Relaxed surfaces of Hf4AsTe7 (P3m1)

Miller indices refer to the conventional cell with roughly a = 7.8 Å, c = 6.9 Å. A slab's termination, or an adsorbate's site, needn't be the most stable one. Unless it was free, the lattice is the bulk crystal's, which may come from another functional.

A (0001) slab with CO2H added as an adsorbate (As2CHHf8O2Te14), relaxed in r2SCAN with the first 16 atoms held:
28
Lattice="7.9031 0 0 -3.9516 6.8443 0 0 0 25.4107" pbc="T T F"
Te 1.992 1.15 6.245
Te 5.911 1.15 6.245
Te 3.952 4.544 6.245
Te 0 4.563 6.34
Hf 3.952 2.281 8.031
Hf 0 2.19 8.078
Hf -2.055 5.749 8.078
Hf 2.055 5.749 8.078
As 0 0 9.535
Te 3.952 0.007 9.792
Te 1.982 3.419 9.792
Te 5.921 3.419 9.792
Te 1.985 1.146 13.119
Te 5.918 1.146 13.119
Te 3.952 4.552 13.119
Te 0 4.563 13.217
Hf 0.001 2.282 14.91
Hf 3.949 2.279 14.887
Hf -1.978 5.709 14.904
Hf 1.984 5.711 14.909
As 0.007 0.001 16.34
Te 3.952 0.009 16.673
Te 1.985 3.426 16.675
Te 5.909 3.435 16.677
H -0.742 1.605 18.372
C 3.893 6.671 18.353
O 4.23 5.668 18.896
O -0.513 0.898 18.998

A (0001) slab with CO2H added as an adsorbate (As2CHHf8O2Te14), relaxed in r2SCAN with the first 15 atoms held:
28
Lattice="7.9031 0 0 -3.9516 6.8443 0 0 0 25.4107" pbc="T T F"
Te 3.952 0.011 6.238
Te 1.985 3.417 6.238
Te 5.918 3.417 6.238
As 0 0 6.526
Hf 0 2.197 7.954
Hf 3.952 2.281 8.016
Hf -2.049 5.746 7.954
Hf 2.049 5.746 7.954
Te 0 4.563 9.694
Te 1.985 1.146 9.792
Te 5.918 1.146 9.792
Te 3.952 4.552 9.792
Te 3.952 0.007 13.119
Te 1.982 3.419 13.119
Te 5.921 3.419 13.119
As 0.006 0.007 13.248
Hf 0.003 2.099 14.749
Hf -2.131 5.797 14.747
Hf 2.135 5.797 14.737
Hf 3.942 2.289 14.857
Te 0.014 4.565 16.371
Te 1.977 1.143 16.632
Te 5.928 1.151 16.636
Te 3.953 4.565 16.628
H 1.095 6.161 18.463
C 0.034 4.579 18.627
O -0.53 3.732 19.227
O 0.702 5.59 19.151

A (0001) slab with CO2H added as an adsorbate (As2CHHf8O2Te14), relaxed in r2SCAN with the first 16 atoms held:
28
Lattice="7.9031 0 0 -3.9516 6.8443 0 0 0 25.4107" pbc="T T F"
Te 1.992 1.15 6.245
Te 5.911 1.15 6.245
Te 3.952 4.544 6.245
Te 0 4.563 6.34
Hf 3.952 2.281 8.031
Hf 0 2.19 8.078
Hf -2.055 5.749 8.078
Hf 2.055 5.749 8.078
As 0 0 9.535
Te 3.952 0.007 9.792
Te 1.982 3.419 9.792
Te 5.921 3.419 9.792
Te 1.985 1.146 13.119
Te 5.918 1.146 13.119
Te 3.952 4.552 13.119
Te 0 4.563 13.217
Hf 0.005 2.298 14.911
Hf 3.954 2.282 14.9
Hf -1.96 5.699 14.91
Hf 1.969 5.699 14.889
As 0.001 0.002 16.308
Te 3.973 0.006 16.662
Te 1.996 3.437 16.663
Te 5.922 3.419 16.685
O 3.574 6.624 18.127
O 1.492 0.86 18.81
C 0.469 0.266 19.026
H 0.089 0.042 20.036

A (0001) slab with CO2H added as an adsorbate (As2CHHf8O2Te14), relaxed in r2SCAN with the first 16 atoms held:
28
Lattice="7.9031 0 0 -3.9516 6.8443 0 0 0 25.4107" pbc="T T F"
Te 1.992 1.15 6.245
Te 5.911 1.15 6.245
Te 3.952 4.544 6.245
Te 0 4.563 6.34
Hf 3.952 2.281 8.031
Hf 0 2.19 8.078
Hf -2.055 5.749 8.078
Hf 2.055 5.749 8.078
As 0 0 9.535
Te 3.952 0.007 9.792
Te 1.982 3.419 9.792
Te 5.921 3.419 9.792
Te 1.985 1.146 13.119
Te 5.918 1.146 13.119
Te 3.952 4.552 13.119
Te 0 4.563 13.217
Hf -0.042 2.128 14.827
Hf -1.915 5.714 14.847
Hf 3.868 2.317 14.888
Hf 2.25 5.787 15.142
O -3.662 6.843 15.477
Te 1.784 3.296 16.56
Te 3.978 0.071 16.665
O -0.789 1.536 16.654
C 0.05 0.483 16.879
Te 5.196 4.083 17.09
H 1.025 0.779 17.29
As 3.164 5.766 17.781
